Relaxed surfaces of PtSb (P63/mmc)

Miller indices refer to the conventional cell with roughly a = 4.2 Å, c = 5.5 Å. A slab's termination, or an adsorbate's site, needn't be the most stable one. Unless it was free, the lattice is the bulk crystal's, which may come from another functional.

A (10-10) slab with S added as an adsorbate (Pt8SSb8), relaxed in RPBE with the first 8 atoms held:
17
Lattice="4.2542 5.588 0 -4.2542 5.588 0 0 0 20.4204" pbc="T T F"
Sb 0 4.191 6.039
Sb 0 9.779 6.039
Pt -2.127 2.807 7.246
Pt 2.127 2.807 7.246
Pt -2.127 5.575 7.246
Pt 2.127 5.575 7.246
Sb 0 1.397 8.221
Sb 0 6.985 8.221
Sb -2.08 4.191 9.668
Sb 2.081 4.191 9.67
Pt 0.002 0.061 10.658
Pt 0.001 2.794 10.746
Pt 0.001 5.588 10.746
Pt 0.002 8.321 10.658
Sb -2.126 6.984 11.987
Sb 2.128 6.986 11.987
S 0.01 9.779 12.575

A (10-10) slab with S added as an adsorbate (Pt8SSb8), relaxed in RPBE with the first 8 atoms held:
17
Lattice="4.2542 5.588 0 -4.2542 5.588 0 0 0 20.4204" pbc="T T F"
Sb 0 4.191 6.039
Sb 0 9.779 6.039
Pt -2.127 2.807 7.246
Pt 2.127 2.807 7.246
Pt -2.127 5.575 7.246
Pt 2.127 5.575 7.246
Sb 0 1.397 8.221
Sb 0 6.985 8.221
Sb -2.084 4.275 9.681
Sb 2.084 4.275 9.681
Pt 0 8.414 10.497
Pt 0 0.072 10.618
Pt 0 2.901 10.742
Pt 0 5.736 10.764
Sb -2.305 7.059 12.067
Sb 2.305 7.059 12.067
S 0 11.081 13.073

A (11-20) slab with S added as an adsorbate (Pt8SSb8), relaxed in RPBE with the first 8 atoms held:
17
Lattice="5.588 0 0 0 7.3684 0 0 0 20.6612" pbc="T T F"
Sb 4.191 2.323 5.862
Sb 1.397 5.046 5.862
Pt 0 0 6.242
Pt 2.794 0 6.242
Pt 0 3.684 7.922
Pt 2.794 3.684 7.922
Sb 1.397 1.296 8.099
Sb 4.191 6.072 8.099
Sb 4.191 2.441 10.149
Sb 1.397 4.948 10.062
Pt 2.799 0.006 10.243
Pt 5.583 0.006 10.243
Pt 2.819 3.759 12.087
Pt 5.563 3.759 12.087
Sb 1.397 1.307 12.294
Sb 4.191 6.204 12.407
S 1.397 4.774 13.664

A (11-20) slab with S added as an adsorbate (Pt8SSb8), relaxed in RPBE with the first 8 atoms held:
17
Lattice="5.588 0 0 0 7.3684 0 0 0 20.6612" pbc="T T F"
Sb 4.191 2.323 5.862
Sb 1.397 5.046 5.862
Pt 0 0 6.242
Pt 2.794 0 6.242
Pt 0 3.684 7.922
Pt 2.794 3.684 7.922
Sb 1.397 1.296 8.099
Sb 4.191 6.072 8.099
Sb 4.228 2.413 10.081
Sb 1.348 4.959 10.082
Pt 2.79 7.363 10.148
Pt 5.584 0.002 10.304
Pt 2.788 3.687 11.931
Pt 5.583 3.683 12.005
Sb 1.501 1.336 12.298
Sb 4.08 6.029 12.303
S 2.78 0.004 13.994

A (11-20) slab with S added as an adsorbate (Pt8SSb8), relaxed in RPBE with the first 8 atoms held:
17
Lattice="5.588 0 0 0 7.3684 0 0 0 20.6612" pbc="T T F"
Sb 4.191 2.323 5.862
Sb 1.397 5.046 5.862
Pt 0 0 6.242
Pt 2.794 0 6.242
Pt 0 3.684 7.922
Pt 2.794 3.684 7.922
Sb 1.397 1.296 8.099
Sb 4.191 6.072 8.099
Sb 4.191 2.406 10.044
Sb 1.397 4.971 10.118
Pt 2.813 7.343 10.228
Pt 5.569 7.343 10.228
Pt 0.001 3.635 11.971
Pt 2.793 3.635 11.971
Sb 1.397 1.266 12.246
Sb 4.191 5.916 12.369
S 1.397 7.199 14.082
